Relaxed crystal structures

Ba2Ge (Pnma), relaxed in r2SCAN+rVV10:
{"group": "Pnma", "cell": {"a": 8.381, "b": 5.404, "c": 10.086}, "sites": [["Ba", "4c", 0.5178, 0.25, 0.6737], ["Ba", "4c", 0.6486, 0.25, 0.0843], ["Ge", "4c", 0.2488, 0.25, 0.0988]]}

TlGeTe2 (C2/m), relaxed in r2SCAN+rVV10:
{"group": "C2/m", "cell": {"a": 14.675, "b": 4.205, "c": 9.588, "beta": 110.5}, "sites": [["Tl", "4i", 0.6301, 0, 0.6743], ["Ge", "4i", 0.9254, 0, 0.8895], ["Te", "4i", 0.9462, 0, 0.6394], ["Te", "4i", 0.3274, 0, 0.9355]]}

TlGeTe3 (R-3), relaxed in r2SCAN+rVV10:
{"group": "R-3", "cell": {"a": 7.248, "c": 21.3}, "sites": [["Tl", "6c", 0, 0, 0.3317], ["Ge", "6c", 0, 0, 0.0573], ["Te", "18f", 0.3379, -0.003, 0.0927]]}

Tl4Ge3Te8 (C2), relaxed in r2SCAN+rVV10:
{"group": "C2", "cell": {"a": 10.888, "b": 8.491, "c": 10.77, "beta": 100.95}, "sites": [["Tl", "2a", 0, 0.5, 0], ["Tl", "2b", 0, -0.0471, 0.5], ["Tl", "4c", 0.212, 0.5209, 0.2813], ["Ge", "2a", 0, -0.0022, 0], ["Ge", "4c", 0.2532, 0.001, 0.2536], ["Te", "4c", 0.0319, 0.1588, 0.2103], ["Te", "4c", 0.209, 0.8333, 0.0376], ["Te", "4c", 0.4308, 0.1999, 0.2567], ["Te", "4c", 0.2876, 0.8322, 0.4541]]}

TlGeTe2 (C2/c), relaxed in r2SCAN+rVV10:
{"group": "C2/c", "cell": {"a": 10.903, "b": 8.425, "c": 6.939, "beta": 129.35}, "sites": [["Tl", "4e", 0, 0.0023, 0.25], ["Ge", "4e", 0, 0.4961, 0.25], ["Te", "8f", 0.1771, 0.3229, 0.6828]]}

Bi2Ge2Te5 (P-3m1), relaxed in r2SCAN+rVV10:
{"group": "P-3m1", "cell": {"a": 4.302, "c": 17.453}, "sites": [["Te", "1a", 0, 0, 0], ["Ge", "2d", "2/3", "1/3", 0.0965], ["Te", "2d", "1/3", "2/3", 0.1911], ["Bi", "2c", 0, 0, 0.3121], ["Te", "2d", "2/3", "1/3", 0.4128]]}
